Relaxed structures from a DFT study of these cases:
- H in place of one Ni atom 0.3 Å below the Ni/Si-terminated NiSi(111) surface; axes b < a < c, H sits at the side of the vacancy
- H in place of one Ni atom 0.5 Å below the Ni/Si-terminated NiSi(111) surface; axes b < a < c, H sits at the side of the vacancy
- H in place of one Ni atom 1.7 Å below the Ni/Si-terminated NiSi(111) surface; axes b < a < c, H sits at the side of the vacancy
- H in place of one Ni atom 4.0 Å below the Ni/Si-terminated NiSi(111) surface; axes b < a < c, H sits at the side of the vacancy

They can include metastable forms, forms that only their symmetry keeps from distorting, and reference structures, such as a clean host or a free molecule. Many lattices were held, and may come from another functional. Learned potentials proposed many of the starting structures, and made any amorphous part.

A slab (1 H, 35 Ni and 40 Si atoms), relaxed in rev-vdW-DF2 with the first 26 atoms held:
76
Lattice="10.154 0 0 -0.47 7.5943 0 0 0 24.3" pbc="T T F"
Si 8.977 0.833 5.5
Si 3.665 4.63 5.5
Ni 1.128 0.699 5.714
Ni 5.97 4.496 5.714
Si 5.958 2.223 5.849
Si 0.646 6.02 5.849
Si 3.379 1.497 5.925
Si 8.221 5.294 5.925
Ni 8.209 3.022 6.06
Ni 2.897 6.819 6.06
Si 0.36 2.887 6.274
Si 5.202 6.684 6.274
Ni 7.278 0.711 7.01
Ni 1.966 4.508 7.01
Ni 4.285 3.147 7.279
Ni 9.127 6.944 7.279
Si 1.049 0.97 8.015
Si 5.891 4.768 8.015
Ni 3.354 0.836 8.229
Ni 8.196 4.633 8.229
Si 5.605 1.635 8.44
Si 8.184 2.361 8.365
Si 0.293 5.432 8.44
Si 2.872 6.158 8.365
Ni 0.281 3.159 8.575
Ni 5.123 6.956 8.575
Si 2.586 3.023 8.771
Si 7.427 6.811 8.776
Ni 9.499 0.854 9.541
Ni 4.192 4.65 9.558
Ni 6.483 3.292 9.808
Ni 1.186 7.094 9.798
Si 3.251 1.142 10.518
Si 8.073 4.922 10.534
Ni 0.245 4.794 10.742
Ni 5.564 1.003 10.76
Si 7.813 1.788 10.936
Si 0.216 2.525 10.881
Si 2.5 5.575 10.94
Si 5.074 6.314 10.897
Ni 2.469 3.303 11.087
Ni 7.317 7.099 11.089
Si 4.787 3.183 11.346
Si 9.632 6.971 11.299
Ni 1.542 1.005 12.028
Ni 6.38 4.796 12.074
Ni 8.678 3.452 12.295
Ni 3.38 7.257 12.273
Si 0.126 5.079 13.05
Si 5.427 1.306 13.079
Ni 7.739 1.142 13.194
Ni 2.43 4.937 13.229
Si 9.997 1.924 13.428
Si 2.401 2.678 13.407
Si 7.224 6.487 13.409
Si 4.672 5.738 13.474
Ni 9.506 7.253 13.588
Ni 4.706 3.467 13.668
Si 1.682 7.12 13.782
Si 7.023 3.295 13.972
Ni 8.541 4.986 14.521
Ni 3.713 1.193 14.567
Ni 0.669 3.598 14.82
Ni 5.499 7.423 14.836
Si 7.682 1.123 15.584
Si 2.176 5.199 15.612
Ni 9.958 1.325 15.669
Ni 4.587 5.215 15.731
Si 4.14 3.072 15.949
Si 9.32 6.677 15.942
Si 1.947 2.076 16.025
Si 8.767 3.282 16.031
Si 6.849 5.86 15.951
Ni 1.362 7.39 15.977
Si 3.619 7.205 16.276
H 8.412 3.65 17.45

A slab (1 H, 35 Ni and 40 Si atoms), relaxed in rev-vdW-DF2 with the first 26 atoms held:
76
Lattice="10.154 0 0 -0.47 7.5943 0 0 0 24.3" pbc="T T F"
Si 8.977 0.833 5.5
Si 3.665 4.63 5.5
Ni 1.128 0.699 5.714
Ni 5.97 4.496 5.714
Si 5.958 2.223 5.849
Si 0.646 6.02 5.849
Si 3.379 1.497 5.925
Si 8.221 5.294 5.925
Ni 8.209 3.022 6.06
Ni 2.897 6.819 6.06
Si 0.36 2.887 6.274
Si 5.202 6.684 6.274
Ni 7.278 0.711 7.01
Ni 1.966 4.508 7.01
Ni 4.285 3.147 7.279
Ni 9.127 6.944 7.279
Si 1.049 0.97 8.015
Si 5.891 4.768 8.015
Ni 3.354 0.836 8.229
Ni 8.196 4.633 8.229
Si 5.605 1.635 8.44
Si 8.184 2.361 8.365
Si 0.293 5.432 8.44
Si 2.872 6.158 8.365
Ni 0.281 3.159 8.575
Ni 5.123 6.956 8.575
Si 2.586 3.024 8.77
Si 7.428 6.813 8.774
Ni 9.501 0.859 9.552
Ni 4.192 4.649 9.561
Ni 6.486 3.29 9.813
Ni 1.192 7.094 9.8
Si 3.252 1.143 10.519
Si 8.081 4.924 10.524
Ni 0.25 4.801 10.737
Ni 5.564 1.004 10.752
Si 0.215 2.534 10.878
Si 5.073 6.321 10.887
Si 7.806 1.78 10.968
Si 2.502 5.576 10.967
Ni 2.471 3.308 11.083
Ni 7.321 7.092 11.086
Si 9.636 6.966 11.297
Si 4.787 3.179 11.363
Ni 1.538 1.013 12.02
Ni 6.384 4.795 12.056
Ni 8.681 3.465 12.287
Ni 3.387 7.266 12.277
Si 5.455 1.301 13.076
Si 0.165 5.091 13.053
Ni 7.766 1.138 13.255
Ni 2.474 4.94 13.278
Si 10.012 1.941 13.425
Si 2.415 2.677 13.392
Si 4.698 5.726 13.432
Si 7.25 6.464 13.414
Ni 9.511 7.267 13.58
Ni 4.74 3.442 13.71
Si 1.683 7.135 13.794
Si 7.024 3.315 13.914
Ni 3.723 1.186 14.537
Ni 8.588 4.992 14.547
Ni 0.706 3.598 14.799
Ni 5.523 7.407 14.799
Si 7.772 0.919 15.681
Ni 10.038 1.331 15.679
Si 2.17 5.192 15.66
Ni 4.556 5.2 15.65
Si 8.714 3.168 15.881
Si 9.383 6.683 15.942
Si 2.054 2.135 16.011
Si 4.297 3.008 16.047
Si 6.829 5.767 15.961
Ni 1.413 7.419 16.002
Si 3.658 7.19 16.21
H 5.165 2.437 17.141

A slab (1 H, 35 Ni and 40 Si atoms), relaxed in rev-vdW-DF2 with the first 26 atoms held:
76
Lattice="10.154 0 0 -0.47 7.5943 0 0 0 24.3" pbc="T T F"
Si 8.977 0.833 5.5
Si 3.665 4.63 5.5
Ni 1.128 0.699 5.714
Ni 5.97 4.496 5.714
Si 5.958 2.223 5.849
Si 0.646 6.02 5.849
Si 3.379 1.497 5.925
Si 8.221 5.294 5.925
Ni 8.209 3.022 6.06
Ni 2.897 6.819 6.06
Si 0.36 2.887 6.274
Si 5.202 6.684 6.274
Ni 7.278 0.711 7.01
Ni 1.966 4.508 7.01
Ni 4.285 3.147 7.279
Ni 9.127 6.944 7.279
Si 1.049 0.97 8.015
Si 5.891 4.768 8.015
Ni 3.354 0.836 8.229
Ni 8.196 4.633 8.229
Si 5.605 1.635 8.44
Si 8.184 2.361 8.365
Si 0.293 5.432 8.44
Si 2.872 6.158 8.365
Ni 0.281 3.159 8.575
Ni 5.123 6.956 8.575
Si 2.585 3.022 8.778
Si 7.427 6.821 8.773
Ni 9.505 0.853 9.553
Ni 4.195 4.651 9.551
Ni 6.499 3.294 9.806
Ni 1.18 7.094 9.8
Si 3.233 1.14 10.525
Si 8.089 4.939 10.517
Ni 5.558 1.009 10.744
Ni 0.258 4.797 10.754
Si 0.216 2.52 10.908
Si 2.508 5.579 10.931
Si 5.057 6.333 10.885
Si 7.812 1.776 10.96
Ni 2.467 3.299 11.096
Ni 7.308 7.105 11.091
Si 4.789 3.176 11.315
Si 9.632 6.973 11.312
Ni 6.372 4.822 12.028
Ni 1.536 1.025 12.06
Ni 8.693 3.469 12.261
Ni 3.382 7.266 12.272
Si 5.465 1.291 13.069
Si 0.125 5.084 13.084
Ni 2.431 4.934 13.194
Ni 7.779 1.156 13.276
Si 2.403 2.677 13.437
Si 7.24 6.478 13.395
Si 4.658 5.749 13.482
Si 9.987 1.962 13.561
Ni 4.682 3.477 13.6
Ni 9.531 7.28 13.601
Si 7.006 3.349 13.779
Si 1.68 7.1 13.793
Ni 3.742 1.16 14.541
Ni 8.574 5.018 14.573
Ni 5.547 7.412 14.846
Ni 0.745 3.609 14.902
Si 2.295 5.179 15.578
Si 7.546 1.358 15.663
Ni 4.655 5.176 15.736
Si 9.051 7.276 15.829
Si 2.152 2.145 16.042
Si 4.531 2.929 15.954
Ni 6.753 3.603 15.986
Si 6.914 5.895 15.98
Ni 1.384 7.453 15.995
Si 9.04 3.326 16.137
Si 3.654 7.179 16.279
H 0.099 7.042 16.962

A slab (1 H, 35 Ni and 40 Si atoms), relaxed in rev-vdW-DF2 with the first 26 atoms held:
76
Lattice="10.154 0 0 -0.47 7.5943 0 0 0 24.3" pbc="T T F"
Si 8.977 0.833 5.5
Si 3.665 4.63 5.5
Ni 1.128 0.699 5.714
Ni 5.97 4.496 5.714
Si 5.958 2.223 5.849
Si 0.646 6.02 5.849
Si 3.379 1.497 5.925
Si 8.221 5.294 5.925
Ni 8.209 3.022 6.06
Ni 2.897 6.819 6.06
Si 0.36 2.887 6.274
Si 5.202 6.684 6.274
Ni 7.278 0.711 7.01
Ni 1.966 4.508 7.01
Ni 4.285 3.147 7.279
Ni 9.127 6.944 7.279
Si 1.049 0.97 8.015
Si 5.891 4.768 8.015
Ni 3.354 0.836 8.229
Ni 8.196 4.633 8.229
Si 5.605 1.635 8.44
Si 8.184 2.361 8.365
Si 0.293 5.432 8.44
Si 2.872 6.158 8.365
Ni 0.281 3.159 8.575
Ni 5.123 6.956 8.575
Si 2.583 3.026 8.78
Si 7.428 6.815 8.768
Ni 9.502 0.85 9.549
Ni 4.195 4.645 9.547
Ni 6.502 3.292 9.812
Ni 1.168 7.095 9.81
Si 3.211 1.145 10.526
Si 8.089 4.938 10.519
Ni 5.538 1 10.724
Ni 0.25 4.797 10.736
Si 0.2 2.52 10.912
Si 2.505 5.57 10.919
Si 5.066 6.318 10.875
Si 7.803 1.762 10.961
Ni 2.461 3.299 11.111
Ni 7.297 7.103 11.08
Si 4.789 3.173 11.308
Si 9.619 6.988 11.347
Ni 1.509 1.034 12.072
Ni 6.39 4.82 12.051
Ni 3.377 7.26 12.241
Ni 8.68 3.437 12.254
Si 0.134 5.068 13.035
Si 5.437 1.266 13.058
Ni 2.438 4.947 13.203
Ni 7.767 1.151 13.312
Si 4.674 5.74 13.443
Si 7.26 6.524 13.387
Si 2.325 2.704 13.469
Si 9.942 1.939 13.632
Ni 4.646 3.453 13.58
Ni 9.54 7.239 13.665
Si 6.961 3.273 13.78
Si 1.689 7.116 13.756
Ni 8.489 4.93 14.375
Ni 3.697 1.19 14.519
Ni 5.538 7.388 14.85
Ni 0.6 3.669 14.952
Si 2.246 5.175 15.566
Si 7.355 1.424 15.691
Ni 4.558 5.14 15.663
Si 6.82 5.814 15.893
Si -0.286 6.011 15.94
Ni 1.449 7.429 15.932
Si 1.972 2.112 16.046
Si 4.399 2.915 15.957
Ni 6.613 3.574 15.969
Si 3.672 7.187 16.223
H 8.641 1.084 16.42
Si 8.85 3.929 16.549

A slab (1 H, 35 Ni and 40 Si atoms), relaxed in rev-vdW-DF2 with the first 26 atoms held:
76
Lattice="10.154 0 0 -0.47 7.5943 0 0 0 24.3" pbc="T T F"
Si 8.977 0.833 5.5
Si 3.665 4.63 5.5
Ni 1.128 0.699 5.714
Ni 5.97 4.496 5.714
Si 5.958 2.223 5.849
Si 0.646 6.02 5.849
Si 3.379 1.497 5.925
Si 8.221 5.294 5.925
Ni 8.209 3.022 6.06
Ni 2.897 6.819 6.06
Si 0.36 2.887 6.274
Si 5.202 6.684 6.274
Ni 7.278 0.711 7.01
Ni 1.966 4.508 7.01
Ni 4.285 3.147 7.279
Ni 9.127 6.944 7.279
Si 1.049 0.97 8.015
Si 5.891 4.768 8.015
Ni 3.354 0.836 8.229
Ni 8.196 4.633 8.229
Si 5.605 1.635 8.44
Si 8.184 2.361 8.365
Si 0.293 5.432 8.44
Si 2.872 6.158 8.365
Ni 0.281 3.159 8.575
Ni 5.123 6.956 8.575
Si 2.588 3.026 8.781
Si 7.427 6.816 8.779
Ni 9.505 0.85 9.541
Ni 4.199 4.651 9.561
Ni 6.498 3.292 9.795
Ni 1.188 7.093 9.805
Si 3.244 1.135 10.528
Si 8.096 4.927 10.518
Ni 5.564 1.004 10.739
Ni 0.262 4.802 10.768
Si 7.823 1.778 10.936
Si 0.235 2.517 10.89
Si 5.061 6.336 10.884
Si 2.512 5.579 10.952
Ni 2.477 3.301 11.102
Ni 7.33 7.099 11.102
Si 4.795 3.168 11.319
Si 9.645 6.976 11.319
Ni 6.37 4.813 12.01
Ni 1.552 1.011 12.066
Ni 8.703 3.462 12.27
Ni 3.382 7.258 12.294
Si 5.489 1.285 13.059
Si 0.131 5.078 13.1
Ni 7.796 1.136 13.222
Ni 2.433 4.958 13.241
Si 2.442 2.677 13.443
Si 7.282 6.408 13.403
Si -0.118 1.979 13.478
Si 4.697 5.775 13.501
Ni 4.702 3.485 13.601
Ni 9.476 7.284 13.624
Si 7.01 3.308 13.757
Si 1.677 7.142 13.849
Ni 3.801 1.175 14.541
Ni 8.644 4.956 14.675
Ni 5.695 7.459 14.847
Ni 0.789 3.585 14.866
Si 8.331 0.878 15.467
Si 2.337 5.178 15.623
Ni 4.698 5.189 15.717
Ni 6.733 3.677 15.91
Si 9.608 6.748 15.929
Si 4.538 2.934 15.966
Si 6.978 5.927 16.025
Si 2.16 2.131 16.057
Si 9.05 3.116 16.133
Ni 1.611 7.432 16.068
Si 3.849 7.221 16.255
H 9.263 3.194 17.627

A slab (1 H, 35 Ni and 40 Si atoms), relaxed in rev-vdW-DF2 with the first 26 atoms held:
76
Lattice="10.154 0 0 -0.47 7.5943 0 0 0 24.3" pbc="T T F"
Si 8.977 0.833 5.5
Si 3.665 4.63 5.5
Ni 1.128 0.699 5.714
Ni 5.97 4.496 5.714
Si 5.958 2.223 5.849
Si 0.646 6.02 5.849
Si 3.379 1.497 5.925
Si 8.221 5.294 5.925
Ni 8.209 3.022 6.06
Ni 2.897 6.819 6.06
Si 0.36 2.887 6.274
Si 5.202 6.684 6.274
Ni 7.278 0.711 7.01
Ni 1.966 4.508 7.01
Ni 4.285 3.147 7.279
Ni 9.127 6.944 7.279
Si 1.049 0.97 8.015
Si 5.891 4.768 8.015
Ni 3.354 0.836 8.229
Ni 8.196 4.633 8.229
Si 5.605 1.635 8.44
Si 8.184 2.361 8.365
Si 0.293 5.432 8.44
Si 2.872 6.158 8.365
Ni 0.281 3.159 8.575
Ni 5.123 6.956 8.575
Si 2.581 3.021 8.773
Si 7.426 6.819 8.773
Ni 4.191 4.641 9.537
Ni 9.502 0.853 9.553
Ni 6.491 3.295 9.801
Ni 1.181 7.096 9.809
Si 3.238 1.149 10.519
Si 8.077 4.943 10.523
Ni 5.561 1.014 10.772
Ni 0.248 4.8 10.752
Si 7.807 1.774 10.935
Si 0.216 2.523 10.9
Si 2.497 5.556 10.925
Si 5.047 6.328 10.877
Ni 2.457 3.294 11.093
Ni 7.299 7.094 11.094
Si 4.783 3.186 11.309
Si 9.632 6.976 11.33
Ni 6.357 4.83 12.045
Ni 1.545 1.03 12.07
Ni 3.345 7.254 12.232
Ni 8.676 3.464 12.257
Si 0.129 5.062 13.087
Ni 7.661 1.134 13.19
Si 5.268 1.266 13.151
Ni 2.424 4.922 13.221
Si 2.533 2.624 13.442
Si 7.231 6.481 13.423
Si 9.931 1.946 13.482
Si 4.637 5.8 13.479
Ni 4.682 3.506 13.583
Ni 9.503 7.259 13.615
Si 6.974 3.294 13.751
Si 1.692 7.151 13.789
Ni 8.535 4.964 14.523
Ni 0.727 3.591 14.86
Ni 5.563 7.427 14.878
H 4.812 0.757 15.368
Si 7.577 1.401 15.595
Si 2.223 5.186 15.619
Ni 9.92 1.38 15.722
Ni 4.589 5.258 15.731
Si 2.138 1.95 15.785
Si 4.35 3.058 15.889
Ni 6.631 3.589 15.924
Si 6.895 5.871 16.033
Si 9.223 6.739 16
Ni 1.318 7.331 15.969
Si 8.95 3.394 16.227
Si 3.55 7.179 16.412

A slab (1 H, 35 Ni and 40 Si atoms), relaxed in rev-vdW-DF2 with the first 26 atoms held:
76
Lattice="10.154 0 0 -0.47 7.5943 0 0 0 24.3" pbc="T T F"
Si 8.977 0.833 5.5
Si 3.665 4.63 5.5
Ni 1.128 0.699 5.714
Ni 5.97 4.496 5.714
Si 5.958 2.223 5.849
Si 0.646 6.02 5.849
Si 3.379 1.497 5.925
Si 8.221 5.294 5.925
Ni 8.209 3.022 6.06
Ni 2.897 6.819 6.06
Si 0.36 2.887 6.274
Si 5.202 6.684 6.274
Ni 7.278 0.711 7.01
Ni 1.966 4.508 7.01
Ni 4.285 3.147 7.279
Ni 9.127 6.944 7.279
Si 1.049 0.97 8.015
Si 5.891 4.768 8.015
Ni 3.354 0.836 8.229
Ni 8.196 4.633 8.229
Si 5.605 1.635 8.44
Si 8.184 2.361 8.365
Si 0.293 5.432 8.44
Si 2.872 6.158 8.365
Ni 0.281 3.159 8.575
Ni 5.123 6.956 8.575
Si 2.579 3.021 8.768
Si 7.431 6.83 8.783
Ni 4.188 4.649 9.548
Ni 9.509 0.854 9.565
Ni 6.514 3.287 9.823
Ni 1.174 7.09 9.802
Si 3.213 1.151 10.521
Si 8.104 4.907 10.509
Ni 5.55 1.016 10.741
Ni 0.237 4.818 10.766
Si 2.499 5.58 10.943
Si 5.036 6.343 10.88
Si 7.843 1.788 11.002
Si 0.115 2.585 10.954
Ni 2.432 3.31 11.077
Ni 7.304 7.088 11.102
Si 4.762 3.179 11.311
Si 9.617 6.95 11.314
Ni 1.49 1.028 12.019
Ni 6.358 4.832 12.011
H 7.708 4.073 12.346
Ni 3.357 7.269 12.266
Si 5.407 1.303 13.061
Si 0.085 5.063 13.083
Ni 7.698 1.139 13.238
Ni 2.412 4.942 13.232
Si 9.861 1.989 13.417
Si 2.398 2.676 13.388
Si 7.213 6.468 13.442
Si 4.644 5.759 13.468
Ni 4.694 3.481 13.607
Ni 9.46 7.27 13.592
Si 7.062 3.3 13.754
Si 1.632 7.132 13.763
Ni 3.706 1.183 14.55
Ni 8.565 5.035 14.683
Ni 0.666 3.614 14.795
Ni 5.531 7.427 14.845
Si 7.541 1.375 15.64
Si 2.168 5.204 15.615
Ni 9.915 1.406 15.695
Ni 4.561 5.184 15.692
Si 4.444 2.949 15.943
Ni 6.651 3.62 15.92
Si 2.025 2.134 15.966
Si 6.821 5.92 16.006
Si 9.317 6.8 15.993
Ni 1.359 7.441 15.959
Si 3.615 7.176 16.244
Si 8.931 3.371 16.254
